Relaxed structures from a DFT study of interstitial H at the Ga core of the 30° Shockley partial in GaAs (F-43m)

They can include metastable forms and reference structures, such as a clean host or a free molecule. Learned potentials proposed many of the starting structures, and made any amorphous part.

The defect in the dipole's cell (As288Ga288H, charge -1), relaxed in r2SCAN:
577
Lattice="21.4436 -19.6645 0.9696 20.3312 19.6645 -0.8532 0 0 16.0337" pbc="T T T"
As 12.493 9.4 -0.363
Ga 28.727 10.24 -0.282
As 17.192 6.128 -0.19
As 24.151 6.127 -0.152
Ga 19.509 6.94 -0.154
Ga 26.454 6.95 -0.201
As 19.489 9.395 -0.165
As 26.429 9.397 -0.205
Ga 14.826 10.208 -0.236
Ga 21.805 10.213 -0.155
As 14.854 12.671 -0.206
Ga 24.211 3.677 -0.098
As 21.812 12.667 -0.118
Ga 17.187 13.483 -0.13
Ga 24.126 13.492 -0.142
As 24.158 15.943 -0.065
Ga 15.154 0.39 0.034
As 17.248 15.939 -0.042
Ga 19.58 16.775 -0.012
As 12.892 -0.438 0.063
Ga 26.853 -2.863 0.241
Ga 12.952 -2.892 0.264
As 29.293 -6.941 0.402
As 31.645 -3.596 0.408
Ga 10.731 -6.251 0.472
Ga 31.622 -6.082 0.498
As 10.717 -3.846 0.475
As 8.399 -6.995 0.606
Ga 6.132 -2.872 0.744
Ga 34.003 -2.811 0.863
As 6.214 -0.41 0.935
Ga 3.957 0.419 0.98
As 41.199 -0.426 1.112
Ga 38.924 0.415 1.172
As 4.227 2.875 1.215
As 34.158 -0.365 1.279
Ga 6.596 3.663 1.291
As 6.642 6.131 1.377
Ga 34.491 3.758 1.512
As 34.532 6.194 1.541
Ga 8.987 6.919 1.548
Ga 11.327 10.244 1.614
As 11.414 2.791 1.673
As 32.191 3.003 1.684
As 13.685 6.119 1.714
Ga 29.901 7.016 1.683
As 29.892 9.448 1.701
Ga 13.727 3.654 1.784
As 27.618 6.143 1.795
Ga 16.01 6.937 1.799
As 16 9.396 1.781
As 22.962 9.393 1.845
Ga 18.324 10.21 1.837
Ga 25.271 10.212 1.809
As 25.267 12.658 1.845
As 9.512 -0.613 1.947
As 18.431 2.855 1.899
As 25.375 2.859 1.91
Ga 20.737 3.671 1.913
Ga 27.666 3.691 1.859
As 20.678 6.124 1.858
Ga 22.987 6.942 1.852
As 18.341 12.667 1.875
Ga 20.663 13.488 1.897
As 23.213 -0.421 2.046
As 30.042 -0.408 1.963
Ga 11.701 0.356 2.045
Ga 18.576 0.404 2.044
Ga 25.505 0.407 2.014
As 20.712 15.943 1.981
Ga 23.032 16.779 1.965
As 16.289 -0.419 2.073
As 18.73 -16.787 2.214
Ga 21.047 -15.957 2.183
As 21.042 -3.686 2.185
Ga 16.401 -2.87 2.199
Ga 23.35 -2.872 2.189
As 21.11 -13.502 2.255
Ga 16.505 -12.662 2.314
Ga 23.434 -12.686 2.268
As 16.507 -10.216 2.334
As 23.452 -10.228 2.291
Ga 18.816 -9.403 2.29
Ga 25.778 -9.418 2.337
As 18.792 -6.953 2.269
As 25.767 -6.959 2.307
Ga 14.158 -6.148 2.337
Ga 21.102 -6.139 2.255
As 14.111 -3.701 2.273
As 28.048 -3.682 2.286
Ga 30.364 -2.826 2.326
Ga 28.091 -6.141 2.378
Ga 32.166 0.661 2.376
As 30.45 -10.264 2.48
Ga 11.882 -9.434 2.459
As 11.87 -7.003 2.479
As 32.793 -6.94 2.536
Ga 9.555 -2.964 2.463
Ga 7.241 -6.186 2.63
As 7.253 -3.752 2.7
Ga 35.134 -6.156 2.755
As 35.19 -3.696 2.843
Ga 37.548 -2.892 2.941
Ga 7.534 0.382 2.934
As 2.823 -0.421 2.975
Ga 0.549 0.418 3.034
As 37.781 -0.438 3.155
Ga 35.505 0.37 3.246
As 7.788 2.829 3.301
As 35.618 2.857 3.461
Ga 10.165 3.583 3.601
As 10.162 6.072 3.585
Ga 33.38 7.004 3.562
As 12.495 9.401 3.645
Ga 31.078 3.86 3.693
As 31.051 6.271 3.683
Ga 12.49 6.923 3.691
Ga 28.735 10.241 3.726
As 14.93 2.845 3.83
As 28.839 2.868 3.843
As 17.189 6.124 3.819
Ga 26.457 6.959 3.803
As 19.489 9.394 3.844
As 26.432 9.406 3.803
Ga 14.826 10.214 3.772
As 14.849 12.678 3.802
As 21.911 2.854 3.929
Ga 17.245 3.668 3.883
Ga 24.208 3.677 3.907
As 24.155 6.129 3.855
Ga 19.507 6.939 3.855
Ga 21.806 10.213 3.854
As 21.816 12.668 3.891
Ga 17.182 13.485 3.882
Ga 24.132 13.493 3.866
As 24.173 15.946 3.943
Ga 22.047 0.403 4.037
Ga 28.906 0.389 3.981
As 17.238 15.942 3.975
Ga 19.57 16.775 4.001
As 12.806 -0.442 4.108
As 19.757 -0.417 4.053
As 26.626 -0.421 4.054
Ga 15.095 0.394 4.056
As 22.187 -16.784 4.178
Ga 17.582 -15.959 4.234
Ga 24.524 -15.96 4.193
As 17.573 -3.689 4.206
As 24.529 -3.693 4.217
Ga 19.871 -2.868 4.177
As 17.644 -13.503 4.3
As 24.589 -13.501 4.273
Ga 19.958 -12.682 4.267
Ga 26.926 -12.697 4.34
As 19.97 -10.227 4.291
Ga 15.351 -9.401 4.347
Ga 22.287 -9.412 4.291
As 15.327 -6.957 4.332
As 22.268 -6.958 4.269
Ga 17.63 -6.138 4.273
Ga 24.587 -6.147 4.295
Ga 12.943 -2.889 4.276
Ga 26.842 -2.867 4.252
As 13.05 -10.23 4.438
As 26.953 -10.23 4.354
As 29.297 -6.939 4.407
As 31.656 -3.587 4.4
Ga 29.287 -9.417 4.458
Ga 10.7 -6.166 4.485
Ga 31.626 -6.075 4.5
As 10.664 -3.724 4.49
As 8.394 -6.987 4.615
Ga 6.161 -2.895 4.747
Ga 34.036 -2.85 4.85
As 6.309 -0.433 4.902
Ga 32.248 0.657 4.862
Ga 4.028 0.412 4.971
As 41.159 -0.424 5.137
Ga 38.879 0.415 5.201
As 4.241 2.872 5.218
As 34.367 -0.432 5.269
Ga 6.603 3.668 5.293
As 6.646 6.134 5.381
Ga 34.512 3.764 5.478
As 34.54 6.198 5.54
As 32.229 2.982 5.636
Ga 8.99 6.917 5.556
Ga 11.327 10.245 5.621
As 11.394 2.794 5.68
As 13.68 6.112 5.724
Ga 29.897 7.024 5.708
As 29.891 9.454 5.72
Ga 13.719 3.645 5.798
Ga 27.66 3.696 5.823
As 27.615 6.148 5.8
Ga 16.006 6.934 5.807
As 15.998 9.394 5.787
Ga 18.324 10.208 5.845
Ga 25.27 10.21 5.82
As 30.237 -0.351 5.948
As 18.434 2.855 5.907
As 25.37 2.86 5.917
Ga 20.74 3.672 5.922
As 20.679 6.124 5.866
Ga 22.989 6.941 5.859
As 22.961 9.392 5.854
As 18.343 12.665 5.882
As 25.265 12.656 5.857
Ga 20.665 13.488 5.904
Ga 18.588 0.405 6.039
Ga 25.474 0.408 6.038
As 20.716 15.943 5.985
Ga 23.037 16.781 5.968
As 16.305 -0.421 6.057
As 23.192 -0.423 6.067
Ga 11.589 0.36 6.085
As 18.721 -16.786 6.221
Ga 21.042 -15.957 6.193
As 21.039 -3.687 6.197
Ga 16.404 -2.872 6.2
Ga 23.347 -2.873 6.2
As 21.108 -13.501 6.264
Ga 16.511 -12.659 6.316
Ga 23.432 -12.682 6.277
As 16.508 -10.213 6.342
As 23.454 -10.224 6.299
Ga 18.817 -9.402 6.299
Ga 25.782 -9.413 6.346
As 18.791 -6.952 6.281
As 25.776 -6.952 6.314
Ga 14.161 -6.15 6.34
Ga 21.101 -6.139 6.265
As 14.115 -3.704 6.275
As 28.071 -3.663 6.286
Ga 30.391 -2.787 6.312
Ga 28.103 -6.128 6.382
As 30.45 -10.265 6.488
Ga 11.882 -9.434 6.45
As 11.871 -7.004 6.453
As 32.79 -6.939 6.543
Ga 7.239 -6.192 6.646
Ga 9.539 -2.971 6.558
As 7.241 -3.759 6.729
Ga 35.131 -6.16 6.772
As 35.179 -3.698 6.868
Ga 37.532 -2.885 6.958
As 9.573 -0.605 7.016
As 2.844 -0.418 6.956
Ga 0.566 0.418 7.021
Ga 7.396 0.395 6.966
As 37.717 -0.424 7.199
Ga 35.441 0.451 7.294
As 7.764 2.831 7.31
As 35.609 2.904 7.468
Ga 10.155 3.573 7.618
Ga 31.066 3.763 7.647
As 10.157 6.066 7.597
Ga 33.379 6.999 7.561
As 31.068 6.202 7.676
Ga 12.485 6.921 7.7
As 12.493 9.4 7.652
Ga 28.727 10.24 7.739
As 14.938 2.842 7.838
As 28.807 2.893 7.837
As 17.192 6.128 7.827
Ga 26.454 6.95 7.813
As 26.429 9.398 7.813
Ga 14.826 10.208 7.781
As 14.854 12.672 7.81
Ga 28.968 0.449 7.89
As 21.912 2.853 7.94
Ga 17.246 3.672 7.89
Ga 24.211 3.677 7.915
As 24.151 6.128 7.865
Ga 19.509 6.94 7.863
As 19.489 9.395 7.853
Ga 21.805 10.213 7.862
As 21.813 12.667 7.9
Ga 17.186 13.484 7.888
Ga 24.126 13.491 7.876
As 26.685 -0.412 8.028
As 17.246 15.941 7.976
As 24.159 15.943 7.953
Ga 19.58 16.775 8.006
As 12.893 -0.439 8.08
As 19.739 -0.417 8.07
Ga 15.154 0.39 8.051
Ga 22.031 0.401 8.056
As 22.191 -16.785 8.183
Ga 17.592 -15.952 8.245
Ga 24.528 -15.961 8.197
As 17.565 -3.687 8.216
As 24.539 -3.686 8.223
Ga 19.865 -2.868 8.187
Ga 26.855 -2.862 8.249
As 17.645 -13.497 8.308
As 24.591 -13.503 8.278
Ga 19.959 -12.68 8.276
Ga 26.929 -12.701 8.347
As 19.973 -10.224 8.3
Ga 22.29 -9.409 8.3
As 15.319 -6.959 8.342
As 22.274 -6.954 8.276
Ga 17.623 -6.137 8.283
Ga 24.593 -6.142 8.301
Ga 12.952 -2.892 8.281
As 13.039 -10.226 8.445
As 26.953 -10.234 8.362
Ga 15.345 -9.405 8.355
As 29.293 -6.941 8.415
As 31.637 -3.598 8.404
Ga 29.285 -9.419 8.465
Ga 10.731 -6.251 8.49
Ga 31.622 -6.085 8.509
As 10.717 -3.846 8.492
As 8.399 -6.995 8.626
Ga 6.132 -2.872 8.762
Ga 33.993 -2.855 8.864
As 6.213 -0.41 8.953
Ga 3.957 0.419 8.998
As 41.191 -0.425 9.134
Ga 38.913 0.416 9.191
As 4.227 2.875 9.232
As 34.223 -0.4 9.268
Ga 6.596 3.663 9.308
As 6.642 6.131 9.394
Ga 34.52 3.767 9.505
As 34.534 6.2 9.55
Ga 8.987 6.919 9.565
Ga 11.327 10.243 9.63
As 11.414 2.791 9.69
As 32.198 3.052 9.667
As 13.685 6.119 9.731
Ga 29.908 7.003 9.696
As 29.896 9.438 9.719
Ga 13.726 3.655 9.801
As 27.62 6.144 9.81
Ga 16.01 6.937 9.816
As 15.999 9.397 9.798
Ga 25.271 10.212 9.827
Ga 32.153 0.666 9.937
As 18.431 2.855 9.916
As 25.377 2.859 9.925
Ga 20.737 3.672 9.93
Ga 27.665 3.694 9.857
As 20.678 6.124 9.875
Ga 22.987 6.942 9.869
As 22.962 9.393 9.862
Ga 18.323 10.21 9.854
As 18.341 12.668 9.893
As 25.268 12.658 9.862
Ga 20.663 13.488 9.914
As 9.513 -0.613 9.966
As 30.023 -0.429 9.952
Ga 25.517 0.407 10.027
As 20.711 15.943 9.999
Ga 23.032 16.779 9.982
As 16.288 -0.42 10.091
As 23.222 -0.419 10.064
Ga 11.702 0.357 10.062
Ga 18.575 0.404 10.062
As 18.728 -16.786 10.229
Ga 21.047 -15.957 10.2
As 21.045 -3.685 10.202
Ga 16.4 -2.871 10.216
Ga 23.354 -2.871 10.206
As 21.11 -13.501 10.272
Ga 16.51 -12.66 10.327
Ga 23.434 -12.685 10.284
As 16.508 -10.214 10.349
As 23.453 -10.228 10.308
Ga 18.818 -9.402 10.306
As 18.793 -6.952 10.286
As 25.769 -6.958 10.323
Ga 21.103 -6.138 10.271
As 14.111 -3.702 10.29
As 28.05 -3.682 10.299
Ga 30.376 -2.851 10.337
Ga 25.779 -9.418 10.354
Ga 14.158 -6.15 10.354
Ga 28.095 -6.143 10.393
As 30.449 -10.264 10.496
Ga 11.883 -9.438 10.475
As 11.87 -7.006 10.495
Ga 9.555 -2.964 10.48
As 32.792 -6.941 10.551
Ga 7.241 -6.186 10.649
As 7.254 -3.753 10.717
Ga 35.133 -6.161 10.773
As 35.185 -3.697 10.86
Ga 37.542 -2.891 10.958
As 2.82 -0.421 10.993
Ga 7.535 0.382 10.951
Ga 0.545 0.419 11.053
As 37.751 -0.431 11.175
Ga 35.48 0.408 11.279
As 7.788 2.829 11.317
As 35.613 2.878 11.478
H 32.201 0.661 11.636
Ga 10.165 3.583 11.618
As 10.162 6.072 11.602
Ga 33.385 6.997 11.578
Ga 31.064 3.829 11.708
As 31.059 6.247 11.699
Ga 12.49 6.923 11.708
As 12.495 9.402 11.662
Ga 28.737 10.235 11.742
As 14.93 2.845 11.847
As 17.189 6.124 11.836
Ga 26.458 6.957 11.82
As 26.433 9.404 11.82
Ga 14.825 10.214 11.79
As 14.848 12.68 11.822
As 21.913 2.854 11.945
As 28.825 2.875 11.859
Ga 17.244 3.668 11.9
Ga 24.21 3.677 11.923
As 24.156 6.128 11.871
Ga 19.507 6.939 11.872
As 19.489 9.394 11.86
Ga 21.806 10.213 11.87
As 21.817 12.668 11.907
Ga 17.181 13.487 11.899
Ga 24.132 13.492 11.883
Ga 28.924 0.413 11.981
As 17.235 15.945 11.992
As 24.173 15.946 11.959
Ga 19.568 16.776 12.017
As 12.806 -0.443 12.125
As 19.76 -0.417 12.069
As 26.649 -0.421 12.069
Ga 15.094 0.394 12.073
Ga 22.051 0.403 12.053
As 22.186 -16.784 12.196
Ga 24.523 -15.96 12.21
As 17.573 -3.689 12.222
As 24.534 -3.69 12.234
Ga 19.872 -2.868 12.193
Ga 17.59 -15.955 12.252
As 17.644 -13.499 12.317
As 24.588 -13.501 12.29
Ga 19.959 -12.681 12.284
As 19.971 -10.225 12.308
Ga 22.288 -9.411 12.308
As 15.327 -6.959 12.348
As 22.27 -6.956 12.285
Ga 17.629 -6.139 12.29
Ga 24.59 -6.146 12.312
Ga 12.943 -2.89 12.293
Ga 26.85 -2.869 12.27
Ga 26.926 -12.697 12.357
As 26.952 -10.231 12.371
Ga 15.351 -9.404 12.364
As 29.296 -6.941 12.426
As 31.651 -3.596 12.423
As 13.05 -10.236 12.455
Ga 29.287 -9.419 12.476
Ga 10.7 -6.169 12.501
Ga 31.627 -6.088 12.52
As 10.664 -3.726 12.507
As 8.396 -6.991 12.632
Ga 6.161 -2.894 12.764
Ga 34.026 -2.875 12.874
As 6.31 -0.433 12.918
Ga 4.029 0.412 12.986
As 41.149 -0.423 13.152
Ga 38.865 0.417 13.221
As 4.241 2.872 13.235
As 34.378 -0.446 13.308
Ga 32.252 0.66 13.329
Ga 6.603 3.668 13.309
As 6.645 6.134 13.398
Ga 34.535 3.773 13.515
As 34.541 6.205 13.564
Ga 8.99 6.917 13.573
Ga 11.327 10.244 13.64
As 11.394 2.794 13.697
As 32.229 3.039 13.689
As 13.68 6.113 13.741
Ga 29.902 7.011 13.727
As 29.894 9.444 13.734
Ga 13.719 3.645 13.815
As 27.616 6.146 13.818
Ga 16.006 6.934 13.824
As 15.998 9.394 13.804
Ga 25.27 10.209 13.836
As 18.434 2.855 13.924
As 25.37 2.858 13.934
Ga 20.74 3.671 13.939
Ga 27.656 3.697 13.856
As 20.679 6.124 13.882
Ga 22.989 6.941 13.876
As 22.961 9.391 13.87
Ga 18.323 10.208 13.861
As 18.343 12.665 13.897
As 25.265 12.655 13.873
Ga 20.665 13.488 13.919
As 30.169 -0.388 13.995
As 20.716 15.943 14
Ga 23.037 16.782 13.984
As 16.305 -0.422 14.073
As 23.199 -0.422 14.08
Ga 11.589 0.36 14.102
Ga 18.588 0.404 14.054
Ga 25.484 0.406 14.055
As 18.717 -16.785 14.242
Ga 21.04 -15.957 14.211
As 21.041 -3.687 14.213
Ga 16.403 -2.873 14.217
Ga 23.348 -2.873 14.217
As 21.106 -13.501 14.281
Ga 16.515 -12.657 14.337
Ga 23.431 -12.682 14.294
As 23.454 -10.224 14.316
Ga 18.818 -9.401 14.317
As 18.791 -6.951 14.297
As 25.775 -6.953 14.332
Ga 21.101 -6.139 14.282
As 14.114 -3.705 14.292
As 28.068 -3.668 14.31
As 16.509 -10.212 14.36
Ga 25.781 -9.414 14.363
Ga 14.161 -6.152 14.356
Ga 28.102 -6.133 14.403
Ga 30.399 -2.831 14.359
As 30.45 -10.266 14.506
Ga 11.882 -9.438 14.467
As 11.871 -7.007 14.469
As 32.789 -6.94 14.565
Ga 9.539 -2.971 14.574
Ga 7.239 -6.192 14.661
As 7.241 -3.76 14.745
Ga 35.13 -6.159 14.793
As 35.174 -3.696 14.898
Ga 37.528 -2.885 14.977
As 9.573 -0.605 15.03
As 2.844 -0.418 14.97
Ga 0.567 0.418 15.033
Ga 7.397 0.395 14.982
As 37.708 -0.423 15.222
As 7.765 2.832 15.327
Ga 35.431 0.449 15.371
As 35.607 2.906 15.507
Ga 10.155 3.573 15.635
As 10.157 6.065 15.614
Ga 33.378 7 15.591
Ga 31.061 3.766 15.732
As 31.067 6.204 15.705
Ga 12.485 6.921 15.717
As 14.938 2.842 15.854
As 28.803 2.892 15.864
Ga 17.247 3.672 15.906
Ga 28.96 0.451 15.97
As 21.912 2.853 15.956
As 19.74 -0.417 16.084
As 26.678 -0.414 16.054
Ga 22.032 0.401 16.069
As 22.191 -16.785 16.199
Ga 24.528 -15.961 16.213
As 17.565 -3.687 16.232
As 24.537 -3.687 16.241
Ga 19.865 -2.869 16.203
Ga 17.59 -15.951 16.268
As 17.644 -13.496 16.329
As 24.591 -13.503 16.294
Ga 19.959 -12.68 16.295
As 19.973 -10.225 16.317
Ga 22.29 -9.41 16.317
As 22.273 -6.955 16.293
Ga 17.623 -6.137 16.3
Ga 24.591 -6.143 16.319
Ga 26.929 -12.701 16.364
As 26.952 -10.234 16.38
Ga 15.344 -9.405 16.374
As 15.319 -6.959 16.359
As 13.038 -10.226 16.464
Ga 29.285 -9.419 16.483
